Relaxed structures: amorphous In49Sn27Zn24 oxide

A learned potential made each cell by melting and quenching, and DFT then relaxed it at 0 K.

A cell of the glass, with its volume free (In20O62Sn11Zn10), relaxed in r2SCAN+rVV10:
103
Lattice="10.933 0 0 0 10.933 0 0 0 10.933" pbc="T T T"
Sn 2.241 5.665 0.123
O 6.29 0.054 0.249
O 7.731 5.617 0.22
Zn 6.596 7.392 0.189
O 6.095 3.359 0.315
O 9.471 0.026 0.45
Zn 8.729 9.24 0.572
O 3.674 1.257 0.654
Zn 4.24 10.02 0.881
O 0.766 1.548 1.127
O 1.549 4.046 1.124
O 4.008 5.377 1.091
Sn 0.571 10.467 1.13
O 10.609 8.671 1.169
In 5.694 1.734 1.418
O 10.149 5.998 1.462
O 4.92 8.223 1.474
O 2.075 6.985 1.685
O 7.726 8.069 1.673
In 9.261 1.65 1.808
O 2.399 9.98 1.837
In 2.565 2.108 2.272
In 8.08 5.631 2.265
Sn 0.29 7.327 2.51
Zn 0.164 4.394 2.559
Sn 3.996 6.699 2.577
O 9.29 3.642 2.665
O 7.407 1.749 2.84
O 5.221 10.401 2.857
O 10.433 0.256 3
Sn 6.404 8.701 3.017
O 6.034 6.619 3.147
O 4.589 2.287 3.154
O 1.253 3.092 3.572
O 6.84 4.382 3.672
In 3.264 9.967 3.747
O 7.787 10.104 3.77
O 3.417 5.329 4.027
O 0.588 5.902 4.011
O 0.159 8.624 4.033
O 8.787 6.609 4.095
O 3.456 7.984 4.09
O 2.316 0.738 4.226
In 6.182 0.67 4.324
Sn 8.248 3.17 4.398
In 4.925 3.969 4.443
Zn 0.469 1.536 4.516
Sn 9.636 9.988 4.477
O 6.316 8.304 5.015
Sn 7.12 6.415 5.16
O 10.05 3.241 5.31
In 1.436 4.233 5.281
O 4.665 10.635 5.53
O 7.433 1.718 5.585
In 10.703 7.139 5.605
O 10.214 0.502 5.695
In 3.519 6.813 5.816
O 5.409 5.664 5.941
O 4.485 2.714 6.018
O 7.881 4.591 5.988
O 9.449 8.75 6.106
In 3.202 1.039 6.212
O 1.546 2.355 6.326
Zn 5.554 9.214 6.536
O 2.821 4.973 6.741
O 0.065 5.318 6.745
O 1.604 7.559 6.765
Sn 9.443 4.124 7.097
O 7.637 7.166 7.138
Zn 8.245 1.028 7.171
O 4.52 7.804 7.414
In 0.298 1.09 7.51
O 1.959 10.675 7.558
O 6.804 10.005 7.848
In 4.084 3.528 7.888
O 9.617 2.364 7.99
In 6.027 6.243 7.983
Sn 8.627 8.775 8.003
In 1.569 5.845 8.18
O 9.489 10.64 8.271
O 4.298 1.422 8.461
In 1.165 8.917 8.497
O 10.357 7.736 8.596
O 5.866 4.299 8.661
O 8.775 4.963 8.778
O 7.297 1.604 8.936
O 1.339 2.114 9.099
Sn 5.836 0.252 9.244
Zn 4.028 8.087 9.322
O 3.123 4.645 9.471
O 2.258 7.304 9.632
In 2.711 0.685 9.718
Zn 9.022 0.947 9.747
O 4.216 9.955 9.75
In 7.591 3.635 9.89
O 0.456 5.261 9.919
O 5.336 6.773 9.87
O 8.132 8.198 9.916
O 1.202 10.222 10.149
In 9.533 6.408 10.188
Zn 5.036 4.804 10.515
In 0.383 3.127 10.558
O 9.285 2.682 10.835

A cell of the glass, with its volume free (In20O62Sn11Zn10), relaxed in r2SCAN+rVV10:
103
Lattice="10.8935 0 0 0 10.8935 0 0 0 10.8935" pbc="T T T"
O 7.404 3.417 0.029
In 3.839 4.111 0.046
O 3.499 7.627 0
In 1.607 6.482 0.161
In 4.948 0.994 0.322
O 9.625 8.525 0.304
Zn 7.788 9.785 0.47
O 10.778 5.431 0.691
Zn 8.383 1.826 0.817
In 8.902 6.577 0.796
O 5.233 5.534 0.948
O 6.756 0.464 1.174
O 0.944 10.633 1.167
O 4.96 2.898 1.423
O 7.125 8 1.369
Sn 3.033 9.1 1.402
O 9.971 2.624 1.647
O 2.493 4.925 1.612
Sn 0.585 3.86 1.749
O 1.397 7.961 1.745
Sn 6.605 4.186 1.803
Sn 10.594 9.109 1.991
O 1.919 2.321 2.104
O 8.245 5.246 2.235
O 8.876 10.163 2.377
O 7.498 2.617 2.66
O 4.221 8.07 2.691
O 3.252 10.64 2.696
O 9.627 7.525 2.801
Zn 3.67 2.849 2.854
In 3.937 6.039 2.907
Sn 1.479 0.621 3.11
In 6.574 0.881 3.273
In 7.611 8.465 3.41
O 5.567 4.851 3.541
Zn 9.213 2.85 3.581
O 0.115 4.442 3.647
O 0.622 9.713 3.724
O 4.748 1.612 3.948
O 10.684 1.444 3.97
In 9.375 5.87 3.979
Zn 4.376 9.665 3.994
O 6.227 9.882 3.95
Zn 9.4 0.032 4.068
O 2.364 6.374 4.292
O 2.976 3.574 4.55
O 7.569 6.792 4.688
O 8.086 1.345 4.85
In 1.44 8.142 4.837
O 8.966 9.303 5.002
O 2.178 0.913 5.132
O 8.414 4.219 5.06
Sn 1.483 4.794 5.209
Sn 6.481 5.231 5.372
O 3.201 9.198 5.44
Sn 3.971 2.156 5.673
O 0.012 6.316 5.682
Zn 0.468 1.744 5.757
O 5.798 3.386 6.118
O 4.865 6.172 6.065
O 0.213 3.508 6.369
Sn 7.176 1.9 6.487
O 5.47 0.844 6.591
O 0.612 9.068 6.586
In 4.532 8.137 6.695
Sn 9.478 9.851 6.754
In 9.402 4.702 6.881
O 6.505 8.873 6.948
O 2.451 4.638 6.972
In 2.237 10.597 7.033
O 10.525 0.643 7.129
O 7.5 5.584 7.317
O 2.941 1.854 7.382
O 7.966 0.257 7.59
In 0.592 7.182 7.748
O 2.717 7.406 7.65
O 8.276 3.005 7.873
In 3.915 5.635 8.026
O 4.05 9.823 8.015
O 9.412 8.479 8.202
Sn 6.028 10.4 8.228
In 7.408 7.529 8.318
In 1.211 3.832 8.437
O 10.604 5.396 8.406
Zn 4.305 2.196 8.659
In 9.539 1.569 8.804
O 5.323 6.991 8.782
O 4.985 4.043 9.02
O 1.475 10.51 9.053
In 7.041 4.423 9.173
O 5.824 1.18 9.295
Zn 2.917 8.821 9.325
O 0.379 2.397 9.614
O 2.459 5.073 9.675
O 1.012 7.93 9.668
O 6.718 9.172 9.737
In 10.619 9.606 9.766
O 7.656 6.274 10.034
O 9.196 0.272 10.35
O 3.257 2.13 10.368
Zn 1.664 1.016 10.466
In 5.669 7.416 10.854
O 3.753 10.237 10.854

A cell of the glass, with its volume free (In20O61Sn11Zn9), relaxed in r2SCAN+rVV10:
101
Lattice="10.8615 0 0 0 10.8615 0 0 0 10.8615" pbc="T T T"
O 1.032 7.385 0.108
Sn 7.401 5.692 0.395
O 3.526 4.708 0.524
In 9.752 3.035 0.648
Sn 6.368 9.214 0.663
In 3.875 0.498 0.886
In 2.783 6.662 0.863
O 1.856 0.052 0.961
Zn 7.115 1.436 0.971
O 6.317 7.291 1.007
Sn 10.463 6.424 1.073
Zn 9.628 9.837 1.126
O 5.268 1.955 1.312
O 7.722 10.438 1.5
O 0.811 2.965 1.646
O 6.157 4.947 1.925
O 8.85 5.427 1.963
In 4.489 3.68 2.136
O 8.475 2.345 2.189
O 9.927 8.051 2.163
O 5.174 9.993 2.188
O 1.179 5.934 2.401
Zn 1.245 1.207 2.533
O 3.69 7.521 2.468
O 10.46 0.002 2.598
In 5.666 6.835 3.149
O 3.032 0.627 3.18
In 7.473 3.894 3.269
O 7.186 8.201 3.338
In 3.463 9.467 3.421
O 2.968 3.589 3.503
Zn 0.11 9.284 3.635
In 0.929 4.236 3.653
In 8.774 6.952 3.693
In 6.606 10.109 3.768
In 9.632 1.401 3.961
Zn 2.492 6.752 3.974
O 5.562 3.283 4.123
O 0.544 2.344 4.247
O 1.786 8.613 4.357
O 7.212 5.625 4.483
In 3.713 1.944 4.657
O 9.968 5.479 4.74
O 4.364 6.193 4.652
O 8.222 0.095 4.824
O 4.94 8.924 4.824
O 5.531 0.706 4.88
O 8.382 2.898 4.947
O 9.721 8.324 4.991
O 1.642 5.649 5.365
O 0.117 10.734 5.35
Zn 6.985 1.738 5.61
In 5.134 4.601 5.745
In 8.524 4.657 6.138
In 10.859 6.93 6.13
Zn 4.35 7.484 6.176
Zn 4.807 10.264 6.218
O 3.171 0.598 6.276
Sn 9.329 9.933 6.267
O 3.553 3.212 6.464
Sn 1.612 10.218 6.63
O 3.029 8.773 6.981
O 6.661 4.434 7.087
Sn 2.11 4.689 7.103
O 7.633 9.243 7.096
O 0.343 3.82 7.316
O 3.917 5.707 7.287
O 0.051 8.899 7.254
O 8.969 6.394 7.387
O 6.406 1.714 7.45
O 8.999 0.58 7.601
O 5.415 7.847 7.795
Zn 10.37 2.06 7.929
O 0.995 0.721 7.972
O 0.845 6.406 8.025
In 4.056 1.786 8.095
O 8.899 3.524 8.087
O 5.039 10.597 8.141
In 7.378 7.46 8.351
Sn 7.191 10.825 8.436
Sn 7.053 3.191 8.8
In 10.121 5.144 8.794
Sn 4.036 8.865 8.864
O 2.572 4.325 9.016
O 5.096 3.365 9.216
In 0.532 8.235 9.191
Sn 4.393 5.278 9.26
O 2.183 9.545 9.275
O 6.394 5.785 9.491
O 7.3 9.178 9.715
O 7.293 1.368 9.886
O 2.933 1.576 9.932
O 3.716 7.079 9.888
Sn 1.131 0.317 9.969
O 0.03 2.073 10.023
O 10.433 9.862 10.225
O 9.023 6.63 10.309
O 7.926 3.827 10.643
O 4.659 9.723 10.6
In 1.828 3.387 10.685
O 0.014 4.743 10.722

A cell of the glass, with its volume free (In20O62Sn11Zn10), relaxed in r2SCAN+rVV10:
103
Lattice="11.0037 0 0 0 11.0037 0 0 0 11.0037" pbc="T T T"
In 4.986 5.046 -0.001
O 9.426 2.886 0.093
O 1.089 3.013 0.143
O 5.449 7 0.297
In 8.442 9.645 0.291
O 10.053 6.371 0.507
O 7.598 0.498 0.857
In 2.939 2.166 0.852
O 6.927 4.767 0.918
Sn 1.126 9.982 0.914
O 10.243 10.654 0.86
O 4.855 1.227 0.985
In 10.714 4.449 0.973
O 3.631 4.197 1.237
O 3.053 8.851 1.17
Zn 9.36 1.359 1.325
Zn 6.959 6.856 1.398
Sn 2.253 6.954 1.543
O 8.208 8.305 1.822
O 5.479 9.702 1.898
O 0.749 8.2 2.061
O 1.301 5.305 2.317
Sn 6.217 0.63 2.37
In 9.939 7.166 2.453
O 1.982 10.941 2.513
O 7.255 2.336 2.751
O 9.669 4.971 2.82
O 3.774 6.453 2.774
Sn 3.693 9.939 2.848
O 2.488 2.605 2.936
In 7.45 4.505 2.978
O 10.015 1.625 3.148
Sn 3.33 4.456 3.178
O 6.854 6.543 3.343
O 5.272 4.126 3.63
In 1.013 1.484 3.818
Zn 7.711 8.735 3.796
O 7.508 10.833 3.834
O 4.763 0.379 3.858
Zn 0.415 4.808 4.062
Sn 8.34 1.674 4.325
O 9.396 7.966 4.298
O 3.557 8.654 4.309
In 5.131 7.139 4.381
O 8.157 3.686 4.879
O 2.505 4.939 4.931
O 1.182 0.027 5.229
O 0.591 3.084 5.227
O 6.29 8.809 5.156
O 0.954 7.907 5.441
In 5.752 3.574 5.491
O 6.596 1.617 5.614
Sn 5.833 10.74 5.576
O 10.655 5.589 5.755
In 2.32 9.391 5.903
O 9.358 1.389 6.026
O 5.475 5.826 6.057
Sn 10.106 7.552 6.128
Zn 10.552 10.894 6.075
In 9.825 3.733 6.203
Zn 1.663 6.26 6.163
Zn 2.121 3.361 6.499
O 4.142 10.337 6.59
O 4.068 3.05 6.693
O 9.604 9.448 6.884
O 8.399 6.974 7.09
O 3.132 7.594 7.196
O 6.746 3.768 7.311
Zn 3.957 5.782 7.285
O 6.992 10.747 7.338
In 8.027 1.55 7.735
O 2.22 5.029 7.653
Zn 4.636 8.847 7.735
Sn 6.818 5.84 7.757
O 1.457 10.038 7.816
In 7.668 8.916 7.984
O 9.34 3.171 8.096
O 0.108 7.386 8.081
O 6.042 7.677 8.203
O 1.441 2.243 8.362
Sn 5.061 3.029 8.437
In 2.688 0.397 8.803
O 4.645 1.058 8.758
O 5.133 5.134 8.835
In 10.62 9.778 8.807
O 9.742 0.694 9.036
In 2.048 7.899 9.001
O 7.969 5.515 9.366
O 3.647 9.336 9.374
O 6.835 2.412 9.467
Sn 10.72 2.501 9.455
In 9.812 6.487 9.457
In 2.031 4.432 9.642
O 10.956 4.642 9.586
O 9.017 8.6 9.577
O 3.774 3.299 9.971
O 6.609 9.744 10.069
In 6.015 0.704 10.305
O 0.764 8.878 10.308
Zn 7.871 3.884 10.406
O 2.482 6.388 10.577
O 2.111 0.443 10.835
In 4.886 8.87 10.946

A cell of the glass, with its volume free (In20O62Sn11Zn10), relaxed in r2SCAN+rVV10:
103
Lattice="10.9835 0 0 0 10.9835 0 0 0 10.9835" pbc="T T T"
O 8.526 1.178 0.213
O 6.371 2.888 0.162
O 10.838 3.49 0.269
O 6.531 5.777 0.387
Zn 8.947 3.085 0.541
O 9.629 6.61 0.645
O 3.074 5.627 0.671
O 1.612 8.051 0.917
Sn 1.061 2.028 1.017
O 4.766 8.388 1.056
O 10.376 9.462 1.271
O 7.556 9.656 1.358
In 4.853 6.345 1.595
In 8.104 6.046 1.919
In 2.755 9.655 1.905
In 9.087 0.04 1.982
O 2.169 3.372 2.03
O 8.314 3.949 2.236
O 2.067 0.683 2.251
O 10.519 1.6 2.403
In 6.393 3.026 2.353
O 4.935 4.505 2.519
Sn 5.987 9.233 2.519
O 6.496 7.214 2.814
In 1.753 5.15 2.914
Zn 10.721 8.298 2.938
O 5.125 1.611 3.169
O 7.962 1.503 3.337
O 4.283 9.877 3.337
In 3.156 2.157 3.45
O 10.811 4.321 3.547
O 3.54 6.545 3.547
O 9.107 6.994 3.583
O 1.46 9.289 3.58
Sn 9.523 2.841 3.758
O 0.778 6.728 3.842
O 9.779 10.05 3.824
In 0.58 0.147 4.219
O 6.846 9.595 4.318
O 2.874 4.075 4.527
Sn 4.676 5.073 4.48
O 6.301 3.803 4.593
Zn 8.336 10.818 4.731
In 7.519 7.715 4.788
In 2.293 7.794 4.832
Zn 6.189 1.769 4.868
O 2.304 1.041 5.046
In 10.186 5.709 4.996
O 10.408 1.73 5.229
Zn 3.964 10.794 5.186
O 8.808 3.849 5.482
O 5.783 6.627 5.491
O 7.51 0.846 6.066
O 4.792 1.371 6.136
O 3.482 9.071 6.052
O 8.472 6.425 6.225
In 7.015 4.827 6.328
Zn 2.316 4.579 6.367
O 0.433 8.096 6.412
O 4.688 4.625 6.531
O 0.449 10.695 6.541
O 0.389 5.078 6.612
O 2.696 6.55 6.717
O 8.297 9.02 6.799
In 1.176 1.673 6.927
In 8.745 2.283 6.939
Zn 10.13 9.46 7.174
In 4.662 7.179 7.293
Zn 6.833 10.439 7.3
In 2.007 9.573 7.409
Sn 4.631 2.858 7.537
O 2.593 3.069 7.518
O 6.863 3.277 7.799
Sn 0.777 6.666 7.761
O 5.713 8.984 7.908
Sn 8.101 7.418 8.025
O 10.405 2.096 8.112
O 2.486 0.389 8.229
O 6.627 6.049 8.203
O 7.83 0.563 8.686
O 9.874 6.738 8.699
O 5.051 1.446 8.929
O 1.548 8.234 8.944
O 4.67 4.183 9.249
O 10.128 9.594 9.294
O 4.2 7.26 9.419
In 9.844 0.684 9.508
O 1.311 5.663 9.494
Sn 6.576 4.577 9.732
O 7.513 8.199 9.777
Sn 3.493 0.616 9.913
O 8.531 4.182 9.905
In 5.516 8.787 10.052
Sn 6.687 1.168 10.186
In 10.33 5.222 10.208
Sn 2.475 7.109 10.408
O 0.501 0.617 10.718
Zn 3.369 4.005 10.661
Zn 0.806 9.633 10.675
O 2.77 2.227 10.765
O 2.834 9.966 10.753
O 5.375 10.789 10.806
In 9.113 8.53 10.952
